Relaxed structures: amorphous In47Zn27Zr16Ga10 oxide

A learned potential made each cell by melting and quenching, and DFT then relaxed it at 0 K.

A cell of the glass, with its volume free (Ga4In20O61Zn11Zr7), relaxed in r2SCAN+rVV10:
103
Lattice="10.8448 0 0 0 10.8448 0 0 0 10.8448" pbc="T T T"
O 5.914 1.064 0.147
In 0.506 2.54 0.439
In 1.874 6.542 0.486
O 7.201 3.826 0.594
O 8.392 6.442 0.616
In 3.922 1.503 0.847
O 6.743 8.73 1.039
Zr 10.372 10.332 0.992
O 0.123 4.489 1.074
In 4.697 9 1.443
In 7.247 0.077 1.561
O 5.576 5.74 1.809
O 10.517 1.353 1.949
O 2.206 2.226 1.907
O 3.215 7.611 1.907
O 1.074 9.72 2.041
Zn 7.246 6.89 2.058
O 3.797 10.72 2.153
O 2.575 4.952 2.28
O 0.516 6.908 2.281
O 4.798 2.667 2.437
In 6.634 3.68 2.589
O 9.03 10.228 2.556
O 7.498 1.809 2.949
Zr 0.58 4.861 2.964
In 1.944 0.43 3.184
Zr 4.046 6.084 3.157
Zn 1.721 8.237 3.182
O 6.194 10.183 3.187
Ga 3.14 3.225 3.406
O 9.828 3.58 3.361
Zn 10.017 7.565 3.597
Zr 9.447 1.602 3.746
O 8.069 7.547 3.652
In 5.292 1.006 4.026
O 7.211 5.028 3.959
O 5.089 7.565 4.135
In 7.911 9.543 4.301
O 4.282 4.493 4.376
O 3.247 1.573 4.46
O 1.647 3.879 4.524
O 10.642 5.928 4.634
O 2.529 6.881 4.637
O 0.426 0.97 4.651
O 2.023 9.599 4.746
In 8.974 4.645 4.978
O 10.104 8.922 5.034
O 8.503 0.423 5.223
In 6.654 6.701 5.184
In 3.719 8.564 5.421
O 5.863 2.334 5.598
O 4.924 10.302 5.566
O 9.07 2.822 5.831
Zn 1.424 2.668 6.044
Zr 1.389 5.879 6.129
Zr 0.519 10.349 6.094
O 7.243 8.623 6.151
Zn 7.477 1.671 6.342
O 8.36 6.079 6.321
In 4.664 3.944 6.361
Zn 3.738 0.693 6.513
O 5.86 5.549 6.804
In 9.312 7.895 6.778
O 3.262 2.548 7.114
O 0.506 4.286 7.105
O 0.566 7.348 7.1
Ga 5.981 9.634 7.158
O 0.378 1.467 7.301
O 4.53 8.373 7.327
O 3.016 5.569 7.403
O 2.204 10.558 7.51
O 10.189 9.652 7.621
In 9.794 3.037 7.831
O 5.312 0.405 7.952
Ga 7.338 5.749 7.995
O 8.183 1.517 8.18
O 8.774 6.947 8.647
Zn 4.325 2.006 8.727
O 8.085 4.225 8.686
Ga 1.528 1.189 8.808
Zn 1.871 4.676 8.844
In 4.027 7.04 8.812
O 7.21 9.536 8.774
In 9.107 10.642 9.014
Zn 0.216 7.813 9.087
Zn 2.928 9.711 9.255
O 5.562 3.267 9.363
O 6.128 6.488 9.369
O 1.681 2.923 9.571
O 2.091 8.039 9.684
Zn 5.711 10.445 9.706
O 3.192 0.784 9.829
O 0.523 5.927 9.768
Zr 7.49 2.46 9.971
O 9.651 3.002 10.031
O 0.344 0.499 10.128
O 3.475 5.559 10.25
In 7.721 7.952 10.156
O 4.535 8.979 10.17
In 9.518 5.118 10.422
O 9.742 8.976 10.373
In 5.482 4.954 10.66
O 8.479 0.695 10.839

A cell of the glass, with its volume free (Ga5In19O59Zn11Zr6), relaxed in r2SCAN+rVV10:
100
Lattice="10.8189 0 0 0 10.8189 0 0 0 10.8189" pbc="T T T"
O 3.849 7.707 0.035
Ga 8.002 0.428 0.108
O 6.075 0.379 0.248
O 3.276 1.856 0.214
O 6.479 8.319 0.156
In 1.574 0.624 0.28
O 9.108 6.916 0.441
Zr 4.737 9.508 0.386
O 0.501 4.997 0.518
O 6.425 5.477 0.576
Ga 10.735 3.266 0.724
Zn 2.375 5.77 0.865
O 8.972 3.564 1.101
O 1.262 7.406 1.142
O 2.96 9.991 1.295
Zn 4.772 1.614 1.381
O 6.168 2.956 1.407
O 0.255 10.328 1.46
Zr 7.463 7.221 1.612
O 8.458 0.81 1.841
O 0.889 2.246 1.987
Zr 10.406 6.274 2.047
In 5.362 4.773 2.239
O 5.477 9.721 2.375
O 3.309 4.965 2.501
Zr 1.499 8.939 2.475
O 8.336 8.676 2.646
In 7.919 2.886 2.751
O 8.556 5.851 2.793
In 10.387 0.819 2.934
O 5.971 6.71 3.065
O 3.812 1.891 3.223
O 0.532 4.924 3.245
In 7.311 10.404 3.18
In 2.045 3.326 3.38
O 0.007 7.784 3.454
O 2.941 7.983 3.55
O 6.473 4.051 3.902
In 5.007 8.398 3.919
O 9.542 2.521 4.02
O 1.342 10.462 3.977
O 6.934 1.354 4.224
Zn 3.124 6.086 4.242
Zn 5.36 2.448 4.29
Zn 7.378 5.802 4.428
O 9.417 10.672 4.566
In 3.165 0.443 4.7
In 9.214 8.48 4.725
O 7.08 9.006 4.888
O 2.349 4.491 5.171
In 0.216 5.436 5.23
O 1.701 1.892 5.288
O 4.744 10.117 5.312
O 9.103 6.472 5.413
O 4.3 7.141 5.473
In 8.482 1.827 5.705
In 0.404 0.063 5.898
O 4.47 2.712 5.989
Zn 2.673 8.219 6.174
O 6.546 5.696 6.258
Ga 6.333 9.952 6.282
O 1.244 6.874 6.396
Ga 2.595 3.027 6.491
O 2.296 10.103 6.548
O 10.175 4.209 6.617
O 10.017 9.324 6.744
O 7.577 3.314 6.846
Zr 5.674 3.902 7.045
O 7.194 0.506 7.138
O 10.021 1.29 7.174
In 8.488 5.336 7.225
Zr 5.208 7.037 7.315
O 4.153 5.135 7.466
Zn 10.771 7.838 7.647
O 6.391 8.67 7.613
O 2.986 1.662 7.93
O 1.733 3.868 7.999
O 3.433 7.756 8.028
Zn 9.037 10.612 8.001
In 2.301 5.911 8.155
Ga 2.934 10.646 8.249
In 10.507 3.03 8.311
O 9.106 7.025 8.31
O 6.341 6.218 8.84
In 6.056 1.037 8.94
O 5.474 3.079 8.964
O 4.557 10.382 9.134
O 9.083 4.415 9.181
O 0.867 7.011 9.179
In 7.632 8.037 9.28
In 3.283 3.13 9.453
O 1.687 10.064 9.478
O 7.909 1.83 9.704
O 8.498 9.947 9.687
Zn 10.125 6.002 9.861
O 0.381 2.193 10.103
O 3.309 5.116 10.11
Zn 4.981 6.239 10.241
Zn 2.045 8.251 10.152
In 7.427 3.779 10.448

A cell of the glass, with its volume free (Ga3In19O58Zn11Zr7), relaxed in r2SCAN+rVV10:
98
Lattice="10.8537 0 0 0 10.8537 0 0 0 10.8537" pbc="T T T"
Zn 8.048 10.323 0.135
Zr 2.912 8.03 0.166
O 3.922 1.234 0.251
In 8.946 4.701 0.268
Zr 10.454 1.495 0.421
In 6.176 1.982 0.423
Zn 10.306 8.137 0.693
O 4.747 7.144 0.781
In 3.355 3.216 0.885
Zn 0.919 5.604 0.949
O 9.933 6.256 1.321
O 7.543 3.478 1.387
O 8.92 0.522 1.489
O 10.303 3.32 1.626
O 2.6 9.478 1.705
O 2.087 6.967 1.942
O 2.006 4.411 1.977
In 3.851 0.186 2.164
O 0.545 0.884 2.236
O 7.276 6.843 2.32
Ga 5.657 7.672 2.258
O 4.757 4.111 2.422
O 5.736 1.374 2.569
O 10.544 8.686 2.569
O 3.1 2.111 2.812
In 6.667 4.862 2.752
O 5.298 9.381 2.766
In 1.096 2.764 2.939
Zn 8.93 3.164 2.935
Ga 1.524 8.497 2.862
Zn 3.308 5.562 2.979
In 9.178 6.98 3.224
In 9.852 10.708 3.244
O 4.75 6.815 3.694
O 8.655 4.949 3.848
In 6.491 10.679 3.95
Zr 4.689 2.511 4.115
O 8.251 9.602 4.082
O 9.08 1.785 4.23
O 3.914 0.132 4.4
O 6.216 3.906 4.617
O 2.109 8.559 4.583
In 4.178 8.726 4.669
O 3.411 4.607 4.779
O 0.941 2.868 5.01
O 9.713 7.286 5.197
O 6.195 1.39 5.303
O 10.707 10.445 5.268
Zn 7.627 2.638 5.404
In 5.239 5.536 5.549
O 5.77 9.553 5.732
In 10.376 1.58 5.909
Ga 2.387 3.551 5.923
In 9.021 9.134 6.03
O 3.863 2.433 6.099
In 8.764 5.595 6.086
O 6.942 6.539 6.095
Zn 3.865 0.452 6.373
O 4.224 7.293 6.383
In 1.299 9.279 6.391
O 8.629 3.619 6.727
O 8.51 0.877 6.927
Zn 6.67 0.089 7.008
Zn 6.046 8.053 6.981
O 1.679 7.402 7.279
O 1.847 4.579 7.363
O 2.34 10.699 7.466
O 4.837 4.836 7.648
O 7.666 9.161 7.596
Zr 3.16 6.163 7.69
O 10.471 8.998 7.652
O -0.001 2.211 7.812
O 5.052 0.555 8.048
O 9.271 6.316 8.043
In 4.875 2.803 8.31
Zr 8.653 2.294 8.415
O 2.84 2.422 8.664
In 0.205 7.062 8.671
Zr 1.014 3.478 9.007
In 7.893 7.54 9.047
O 5.797 7.839 9.001
Zn 10.167 10.121 9.104
O 6.821 2.508 9.183
Zn 5.381 9.822 9.426
Zr 2.577 0.536 9.481
O 3.306 6.434 9.633
O 9.1 0.752 9.729
O 9.792 3.226 9.908
O 0.653 5.297 9.859
O 3.5 9.587 9.908
In 5.376 5.841 10.037
O 0.766 0.076 10.165
O 7.444 5.818 10.217
O 9.02 8.79 10.307
O 4.852 3.795 10.395
O 0.983 7.993 10.374
O 1.465 2.506 10.765
O 6.268 10.763 10.841

A cell of the glass, with its volume free (Ga5In19O59Zn11Zr6), relaxed in r2SCAN+rVV10:
100
Lattice="10.7715 0 0 0 10.7715 0 0 0 10.7715" pbc="T T T"
In 7.392 0.792 0.028
O 0.715 2.987 0.103
O 8.809 2.261 0.205
O 2.493 0.646 0.315
O 3.617 3.698 0.354
O 6.643 4 0.445
In 4.118 10.188 0.445
O 1.315 6.008 0.646
O 9.511 7.652 1.048
O 10.497 0.087 1.136
O 9.297 4.704 1.329
In 2.117 7.749 1.436
Zn 5.333 7.189 1.549
In 5.097 2.731 1.575
Ga 1.44 0.245 1.787
Zn 2.581 4.761 1.755
O 5.044 9.08 1.896
In 10.691 3.125 1.981
In 9.121 9.499 2.008
O 7.37 10.723 1.954
O 3.589 6.459 2.237
Zn 7.472 4.626 2.256
O 2.256 9.545 2.51
In 10.162 6.24 2.578
O 4.357 1.075 2.678
O 6.358 6.165 2.762
O 1.291 1.615 3.047
O 6.731 2.957 3.012
O 0.965 4.615 3.074
Zn 8.014 1.32 3.195
O 3.989 3.822 3.213
O 0.857 7.54 3.171
O 9.555 2.505 3.584
O 8.709 8.042 3.576
Zr 5.258 10.24 3.567
Zn 3.007 2.136 3.815
O 8.667 5.312 3.817
O 9.534 10.617 3.835
In 3.947 5.855 4.242
Zr 7.269 6.921 4.401
O 6.649 0.676 4.535
Ga 10.716 1.162 4.589
Zr 1.693 8.683 4.639
In 5.545 3.256 4.716
O 5.995 8.528 4.681
O 3.673 10.186 4.875
Zn 1.19 4.243 4.991
O 3.274 7.591 5.146
Zn 9.497 9.113 5.086
In 8.888 3.781 5.164
O 5.726 5.374 5.344
O 0.994 10.497 5.307
O 3.952 2.254 5.643
O 1.185 2.29 5.698
O 2.806 4.905 5.704
O 0.117 7.98 5.809
O 9.351 1.678 6.015
O 7.13 3.01 6.086
O 8.143 6.409 6.204
Zr 7.499 0.66 6.335
O 10.462 4.57 6.286
In 4.593 8.795 6.331
In 2.573 0.602 6.382
O 8.537 9.79 6.674
O 5.595 10.634 6.923
Zn 6.496 5.997 7.127
In 10.062 6.523 7.112
In 3.403 3.725 7.258
O 2.749 9.364 7.391
In 10.704 2.617 7.465
O 5.547 7.585 7.763
Ga 7.112 3.236 7.936
O 1.136 6.844 8.204
O 3.174 1.354 8.269
O 7.164 1.352 8.346
O 5.189 3.107 8.307
O 8.968 3.336 8.429
O 1.647 3.486 8.419
In 9.602 9.866 8.466
O 10.733 0.816 8.563
Zr 5.088 0.872 8.58
O 8.826 7.746 8.624
O 7.009 4.966 8.732
Ga 1.798 8.52 8.708
O 3.571 5.471 8.821
Zn 4.184 7.305 9.209
In 6.865 8.334 9.323
In 1.435 5.219 9.52
O 10.005 5.577 9.544
O 5.302 9.803 9.526
O 0.274 8.912 9.672
In 5.173 4.724 9.928
O 8.176 9.84 10.038
Zn 2.422 2.32 10.05
Ga 9.998 7.372 10.088
Zr 8.589 4.197 10.228
O 2.954 8.388 10.275
Zn 10.493 1.311 10.386
O 5.728 6.895 10.447
O 5.374 1.317 10.723

A cell of the glass, with its volume free (Ga3In19O58Zn11Zr7), relaxed in r2SCAN+rVV10:
98
Lattice="10.8958 0 0 0 10.8958 0 0 0 10.8958" pbc="T T T"
Zn 4.92 2.539 0.071
O 9.393 8.399 0.152
In 3.167 7.874 0.416
O 0.853 2.939 0.574
Ga 10.224 1.884 0.652
Zr 8.146 4.081 0.728
O 4.84 0.579 0.823
O 6.572 2.862 0.931
O 10.299 0.088 0.988
O 4.564 6.247 0.959
O 3.586 3.632 1.134
O 1.383 8.888 1.07
O 7.318 10.747 1.098
O 1.946 6.118 1.157
O 9.778 5.263 1.378
O 4.786 8.845 1.691
O 2.537 0.547 1.828
In 8.77 9.511 1.808
In 6.194 7.179 1.877
O 9.053 2.48 2.006
In 2.059 2.597 2.258
O 7.36 5.203 2.334
In 7.136 1.55 2.409
Zn 1.385 7.478 2.564
In 3.728 5.197 2.675
In 0.722 10.586 2.658
In 4.349 10.628 2.738
O 7.899 7.932 2.794
In 9.173 6.322 3.137
O 0.518 1.655 3.461
O 9.669 10.241 3.525
O 5.346 6.317 3.695
O 6.081 0.486 3.76
Zn 9.691 2.814 3.842
O 4.996 3.581 3.82
O 2.437 3.93 3.772
O 1.62 9.155 3.809
O 0.113 6.811 3.912
O 2.685 6.661 4.048
O 7.68 2.874 4.238
Zr 6.643 4.728 4.311
O 4.221 9.737 4.592
In 1.276 5.228 4.988
O 8.205 5.878 4.975
In 4.296 7.633 5.021
O 10.717 3.809 5.123
Zn 6.13 10.026 5.172
O 2.826 1.59 5.273
Zr 0.993 8.249 5.472
In 0.813 2.007 5.612
Zr 4.051 3.194 5.557
In 9.564 10.42 5.574
O 6.132 8.22 5.818
Zn 2.994 10.594 5.782
O 9.569 1.561 6.013
In 7.286 1.847 6.028
O 9.856 8.385 5.962
O 0.823 10.445 6.122
O 5.838 4.473 6.215
In 7.954 7.453 6.335
O 7.58 10.66 6.329
O 2.826 4.523 6.436
O 2.833 8.223 6.426
O 5.256 1.837 6.623
O 0.804 6.487 6.71
O 3.066 10.66 7.711
O 0.848 1.93 7.798
O 7.831 2.936 7.765
Zn 2.192 5.713 7.884
O 7.311 6.301 7.938
Zn 10.614 7.52 8.022
Ga 1.153 10.864 8.042
Zn 4.659 0.839 8.194
Zr 6.593 4.48 8.179
In 9.657 2.081 8.264
O 8.621 8.401 8.255
Zn 3.031 8.691 8.349
Zn 7.978 10.253 8.298
O 0.945 8.966 8.568
O 9.78 0.047 8.702
O 6.226 10.723 9.008
O 5.053 4.038 9.304
O 3.141 6.894 9.278
O 1.812 4.475 9.417
Zn 1.831 2.519 9.47
O 10.185 6.269 9.474
O 3.638 1.73 9.7
Zr 8.292 7.079 9.751
O 1.364 0.397 9.966
O 7.508 5.156 10.11
O 3.8 9.536 10.143
O 9.369 2.874 10.219
In 3.634 5.06 10.376
In 0.041 9.606 10.373
Ga 3.057 0.283 10.805
O 6.721 8.013 10.797
Zr 5.89 9.899 10.798
In 0.434 5.17 10.889

A cell of the glass, with its volume free (Ga5In19O59Zn11Zr6), relaxed in r2SCAN+rVV10:
100
Lattice="10.8967 0 0 0 10.8967 0 0 0 10.8967" pbc="T T T"
In 8.188 7.152 0.014
O 3.86 9.402 0.048
O 1 10.23 0.138
O 5.877 0.615 0.328
Ga 10.865 8.732 0.309
O 4.168 6.376 0.439
O 1.288 7.379 0.353
O 4.159 3.204 0.618
O 6.921 5.535 1.019
O 6.728 8.273 0.998
Zn 1.258 1.048 1.092
Ga 8.404 4.421 1.224
O 8.296 2.625 1.254
O 1.39 4.49 1.378
O 3.159 0.872 1.639
O 9.77 8.09 1.688
O 8.041 10.771 1.739
Zn 2.828 5.827 1.909
Zr 3.286 9.61 2.041
In 5.494 6.764 2.158
Zn 6.239 0.436 2.333
Zn 9.132 1.27 2.354
O 0.114 1.68 2.435
In 4.057 2.676 2.623
O 9.415 4.852 2.744
In 7.972 8.952 2.728
O 3.582 7.625 2.767
Ga 0.368 4.689 2.884
O 4.48 4.946 2.865
O 4.938 10.033 3.012
O 1.545 9.526 3.06
O 5.979 2.053 3.333
O 1.274 6.271 3.387
In 0.112 8.017 3.431
O 6.571 7.594 3.706
Zn 8.582 3.821 4.193
O 8.833 1.963 4.274
O 9.165 8.104 4.34
O 0.549 3.729 4.396
O 7.392 10.223 4.435
Zr 0.128 1.622 4.514
O 3.622 3.001 4.63
In 5.225 4.399 4.816
In 2.776 6.856 4.825
O 2.126 1.09 4.915
O 7.245 4.908 4.885
In 5.563 9.139 4.915
O 10.589 10.615 4.951
In 6.939 1.281 5.137
In 1.761 10 5.234
In 7.894 6.798 5.359
O 0.97 8.079 5.435
O 3.546 8.752 5.46
Zn 8.963 9.817 5.585
O 4.266 5.887 5.834
O 5.143 0.136 5.983
Zr 3.65 1.678 6.24
O 5.67 2.732 6.159
O 10.658 2.382 6.383
In 0.802 4.156 6.423
O 6.652 8.064 6.415
O 9.596 5.957 6.618
O 1.69 5.961 6.733
O 7.9 0.46 7.004
O 9.481 8.746 7.18
O 2.503 3.045 7.312
Zr 0.196 7.494 7.284
O 2.652 10.793 7.256
Zn 3.422 8.978 7.394
O 8.206 3.566 7.722
Zn 3.522 5.605 7.674
Zn 5.981 0.028 7.771
In 9.497 1.949 8.024
In 6.159 3.199 8.097
Zn 6.136 7.479 8.152
O 10.457 0.113 8.311
O 4.213 7.567 8.385
O 4.803 1.474 8.482
O 5.102 4.909 8.545
Zr 9.075 5.22 8.477
O 1.62 8.544 8.473
Zr 8.683 9.976 8.627
O 10.833 3.654 8.8
O 10.706 6.422 8.92
O 6.62 9.483 8.946
Ga 1.807 3.256 9.029
O 7.587 6.478 8.986
In 1.425 10.671 8.975
O 2.399 4.945 9.494
O 8.421 0.93 9.621
O 1.991 1.649 9.97
O 6.69 3.27 10.1
In 3.016 7.64 10.078
O 9.389 8.723 10.063
In 4.073 1.409 10.51
In 5.23 4.729 10.624
In 0.639 5.435 10.57
Zn 5.851 9.573 10.741
Ga 7.356 1.721 10.846
O 9.376 5.29 10.773
